Relaxed crystal structures

Bi2Ti4O11 (C2/c), relaxed in r2SCAN+rVV10:
{"group": "C2/c", "cell": {"a": 14.608, "b": 3.795, "c": 14.919, "beta": 93.13}, "sites": [["Bi", "8f", 0.1779, 0.1829, 0.3197], ["Ti", "8f", 0.0535, 0.2506, 0.6406], ["Ti", "8f", 0.1467, 0.258, 0.0168], ["O", "4e", 0, 0.7708, 0.25], ["O", "8f", 0.053, 0.2497, 0.9263], ["O", "8f", 0.0796, 0.2518, 0.1295], ["O", "8f", 0.139, 0.2469, 0.5344], ["O", "8f", 0.1842, 0.2567, 0.7231], ["O", "8f", 0.2302, 0.2354, 0.9162]]}

Ti4WO11 (P21/m), relaxed in r2SCAN+rVV10:
{"group": "P2_1/m", "cell": {"a": 25.936, "b": 3.743, "c": 3.81, "beta": 93.78}, "sites": [["Ti", "2e", 0.0467, 0.25, 0.0209], ["Ti", "2e", 0.1375, 0.25, 0.5617], ["Ti", "2e", 0.231, 0.75, 0.603], ["Ti", "2e", 0.3207, 0.75, 0.1385], ["W", "2e", 0.4236, 0.25, 0.2465], ["O", "2e", 0.0306, 0.75, 0.0137], ["O", "2e", 0.0615, 0.25, 0.5276], ["O", "2e", 0.1226, 0.25, 0.055], ["O", "2e", 0.1536, 0.75, 0.5689], ["O", "2e", 0.2148, 0.25, 0.596], ["O", "2e", 0.2458, 0.75, 0.1099], ["O", "2e", 0.3065, 0.75, 0.638], ["O", "2e", 0.337, 0.25, 0.1572], ["O", "2e", 0.4033, 0.75, 0.1904], ["O", "2e", 0.4152, 0.25, 0.7107], ["O", "2e", 0.4888, 0.25, 0.2439]]}

Ti9W2O24 (C2), relaxed in r2SCAN+rVV10:
{"group": "C2", "cell": {"a": 5.341, "b": 5.342, "c": 28.239, "beta": 89.77}, "sites": [["Ti", "2a", 0, 0, 0], ["Ti", "4c", 0.7482, 0.25, 0.0843], ["Ti", "4c", -0.0036, 0.5, 0.1687], ["Ti", "4c", 0.2432, 0.2513, 0.2531], ["Ti", "4c", 0.9991, 0.9904, 0.3362], ["W", "4c", 0.7639, 0.2722, 0.4298], ["O", "4c", 0.7497, 0.25, 0.0141], ["O", "4c", -0.0015, 0, 0.0702], ["O", "4c", -0.0021, 0.5, 0.0984], ["O", "4c", 0.7467, 0.25, 0.1545], ["O", "4c", 0.2461, 0.25, 0.1828], ["O", "4c", -0.0049, 0.4997, 0.2388], ["O", "4c", -0.0027, -0.003, 0.2671], ["O", "4c", 0.2409, 0.2527, 0.3229], ["O", "4c", 0.7438, 0.2537, 0.3506], ["O", "4c", -0.0048, 0.0037, 0.4117], ["O", "4c", 0.0013, 0.5097, 0.4216], ["O", "4c", 0.7501, 0.2588, 0.4896]]}

Ti5W2O16 (C2/m), relaxed in r2SCAN+rVV10:
{"group": "C2/m", "cell": {"a": 78.635, "b": 3.743, "c": 3.772, "beta": 90.05}, "sites": [["Ti", "4i", 0.0152, 0, 0.2503], ["Ti", "4i", 0.0459, 0.5, 0.2509], ["Ti", "4i", 0.0762, 0.5, 0.7515], ["Ti", "4i", 0.1069, 0, 0.7521], ["Ti", "4i", 0.1369, 0, 0.2527], ["W", "4i", 0.1708, 0.5, 0.2537], ["W", "4i", 0.2244, 0.5, 0.2475], ["O", "4i", 0.01, 0, 0.7502], ["O", "4i", 0.0205, 0.5, 0.2504], ["O", "4i", 0.0405, 0, 0.2508], ["O", "4i", 0.051, 0.5, 0.751], ["O", "4i", 0.0711, 0.5, 0.2514], ["O", "4i", 0.0815, 0, 0.7516], ["O", "4i", 0.1016, 0.5, 0.752], ["O", "4i", 0.1121, 0, 0.2522], ["O", "4i", 0.132, 0, 0.7526], ["O", "4i", 0.1423, 0.5, 0.2528], ["O", "4i", 0.1641, 0, 0.2534], ["O", "4i", 0.1681, 0.5, 0.7535], ["O", "4i", 0.1924, 0.5, 0.2538], ["O", "4i", 0.2192, 0, 0.26], ["O", "4i", 0.2196, 0.5, 0.755], ["O", "4i", 0.2457, 0.5, 0.25]]}

CrTi4O11 (P21/m), relaxed in r2SCAN+rVV10:
{"group": "P2_1/m", "cell": {"a": 25.519, "b": 3.69, "c": 3.826, "beta": 93.37}, "sites": [["Ti", "2e", 0.0486, 0.25, 0.0191], ["Ti", "2e", 0.1401, 0.25, 0.5552], ["Ti", "2e", 0.2373, 0.75, 0.5909], ["Ti", "2e", 0.3289, 0.75, 0.1175], ["Cr", "2e", 0.4248, 0.25, 0.2911], ["O", "2e", 0.031, 0.75, 0.0122], ["O", "2e", 0.0635, 0.25, 0.5249], ["O", "2e", 0.1252, 0.25, 0.0491], ["O", "2e", 0.1577, 0.75, 0.5619], ["O", "2e", 0.2197, 0.25, 0.5852], ["O", "2e", 0.2523, 0.75, 0.098], ["O", "2e", 0.3139, 0.75, 0.623], ["O", "2e", 0.3469, 0.25, 0.1416], ["O", "2e", 0.4085, 0.75, 0.1971], ["O", "2e", 0.4198, 0.25, 0.698], ["O", "2e", 0.485, 0.25, 0.2362]]}

Ti12GeW2O32 (C2), relaxed in r2SCAN+rVV10:
{"group": "C2", "cell": {"a": 5.326, "b": 5.326, "c": 37.833, "beta": 89.85}, "sites": [["Ge", "2a", 0, 0, 0], ["Ti", "4c", 0.7488, 0.25, 0.0618], ["Ti", "4c", 0.9976, 0.5001, 0.1252], ["Ti", "4c", 0.2464, 0.2501, 0.1885], ["Ti", "4c", 0.9953, 0.0001, 0.2517], ["Ti", "4c", 0.243, 0.751, 0.315], ["Ti", "4c", 0.9976, 0.4924, 0.3773], ["W", "4c", 0.7623, 0.7707, 0.4475], ["O", "4c", 0.7498, 0.25, 0.0095], ["O", "4c", 0.9991, 0, 0.0494], ["O", "4c", 0.9987, 0.5, 0.0729], ["O", "4c", 0.7477, 0.2502, 0.1144], ["O", "4c", 0.2474, 0.2501, 0.136], ["O", "4c", 0.9966, 0.5001, 0.1778], ["O", "4c", 0.9962, 0.0001, 0.1992], ["O", "4c", 0.2455, 0.25, 0.241], ["O", "4c", 0.245, 0.75, 0.2624], ["O", "4c", 0.9945, 0.9998, 0.3042], ["O", "4c", 0.9964, 0.4975, 0.3257], ["O", "4c", 0.2408, 0.7528, 0.3671], ["O", "4c", 0.7438, 0.7537, 0.3882], ["O", "4c", 0.9946, 0.5032, 0.4338], ["O", "4c", 0.0008, 0.0093, 0.4413], ["O", "4c", 0.7501, 0.7584, 0.4921]]}

Ti12GeW2O32 (C2), relaxed in r2SCAN+rVV10:
{"group": "C2", "cell": {"a": 9.049, "b": 11.001, "c": 9.848, "beta": 90.44}, "sites": [["Ge", "2b", 0, 0.0799, 0.5], ["Ti", "2a", 0, 0.5858, 0], ["Ti", "2b", 0, 0.5897, 0.5], ["W", "4c", 0.0048, 0.924, 0.229], ["Ti", "4c", 0.002, 0.4178, 0.2534], ["Ti", "4c", 0.2243, 0.3172, 0.003], ["Ti", "4c", 0.2515, 0.339, 0.4976], ["Ti", "4c", 0.2492, 0.1629, 0.2507], ["Ti", "4c", 0.2461, 0.1645, 0.7454], ["O", "4c", 0.1426, 0.1954, 0.0968], ["O", "4c", 0.1391, 0.6874, 0.0841], ["O", "4c", 0.1318, 0.1893, 0.5814], ["O", "4c", 0.1347, 0.6944, 0.5813], ["O", "4c", 0.112, 0.0591, 0.3396], ["O", "4c", 0.1132, 0.5613, 0.3358], ["O", "4c", 0.1197, 0.0521, 0.8169], ["O", "4c", 0.1142, 0.5598, 0.8336], ["O", "4c", 0.1389, 0.3123, 0.3358], ["O", "4c", 0.1316, 0.8158, 0.3325], ["O", "4c", 0.1313, 0.3064, 0.8318], ["O", "4c", 0.1275, 0.8095, 0.83], ["O", "4c", 0.1124, 0.4399, 0.0857], ["O", "4c", 0.1235, 0.932, 0.089], ["O", "4c", 0.1157, 0.4422, 0.5854], ["O", "4c", 0.111, 0.944, 0.5801]]}

Ti12GeW2O32 (Fmmm), relaxed in r2SCAN+rVV10:
{"group": "Fmmm", "cell": {"a": 12.969, "b": 13.072, "c": 11.752}, "sites": [["Ge", "4b", 0, 0, 0.5], ["W", "8i", 0, 0, 0.2303], ["Ti", "8e", 0.25, 0.25, 0], ["Ti", "8f", 0.25, 0.25, 0.25], ["Ti", "16n", 0.2491, 0, 0.1196], ["Ti", "16m", 0, 0.2586, 0.1247], ["O", "8g", 0.1617, 0, 0], ["O", "8g", 0.3541, 0, 0], ["O", "16n", 0.1491, 0, 0.249], ["O", "16m", 0, 0.1049, 0.1363], ["O", "16m", 0, 0.0938, 0.3766], ["O", "16o", 0.0973, 0.2513, 0], ["O", "16l", 0.0982, 0.25, 0.25], ["O", "32p", 0.2504, 0.1522, 0.125]]}

Ti13W2O32 (C2), relaxed in r2SCAN+rVV10:
{"group": "C2", "cell": {"a": 9.079, "b": 11.036, "c": 9.857, "beta": 90.28}, "sites": [["Ti", "2b", 0, 0.0869, 0.5], ["Ti", "2a", 0, 0.5799, 0], ["Ti", "2b", 0, 0.586, 0.5], ["W", "4c", 0.0039, 0.9223, 0.229], ["Ti", "4c", 0.0004, 0.4113, 0.2556], ["Ti", "4c", 0.2249, 0.316, 0.0041], ["Ti", "4c", 0.256, 0.3365, 0.4978], ["Ti", "4c", 0.2513, 0.1601, 0.2489], ["Ti", "4c", 0.2523, 0.1611, 0.7497], ["O", "4c", 0.1441, 0.1927, 0.0965], ["O", "4c", 0.138, 0.6834, 0.0836], ["O", "4c", 0.1363, 0.188, 0.5843], ["O", "4c", 0.135, 0.69, 0.5807], ["O", "4c", 0.1148, 0.0544, 0.3352], ["O", "4c", 0.1126, 0.5574, 0.3353], ["O", "4c", 0.1203, 0.0496, 0.8166], ["O", "4c", 0.1138, 0.5558, 0.834], ["O", "4c", 0.1377, 0.3082, 0.3371], ["O", "4c", 0.1298, 0.8125, 0.3316], ["O", "4c", 0.1326, 0.3032, 0.8324], ["O", "4c", 0.1278, 0.8067, 0.8304], ["O", "4c", 0.112, 0.4363, 0.0862], ["O", "4c", 0.1218, 0.9267, 0.0877], ["O", "4c", 0.1159, 0.4384, 0.5851], ["O", "4c", 0.1115, 0.937, 0.5829]]}

Ti13W2O32 (Fmmm), relaxed in r2SCAN+rVV10:
{"group": "Fmmm", "cell": {"a": 12.992, "b": 13.079, "c": 11.778}, "sites": [["Ti", "4b", 0, 0, 0.5], ["W", "8i", 0, 0, 0.2308], ["Ti", "8e", 0.25, 0.25, 0], ["Ti", "8f", 0.25, 0.25, 0.25], ["Ti", "16n", 0.2464, 0, 0.1193], ["Ti", "16m", 0, 0.2565, 0.1249], ["O", "8g", 0.1589, 0, 0], ["O", "8g", 0.35, 0, 0], ["O", "16n", 0.1488, 0, 0.2498], ["O", "16m", 0, 0.1044, 0.1354], ["O", "16m", 0, 0.0958, 0.3727], ["O", "16o", 0.0974, 0.2515, 0], ["O", "16l", 0.0984, 0.25, 0.25], ["O", "32p", 0.2499, 0.1521, 0.125]]}
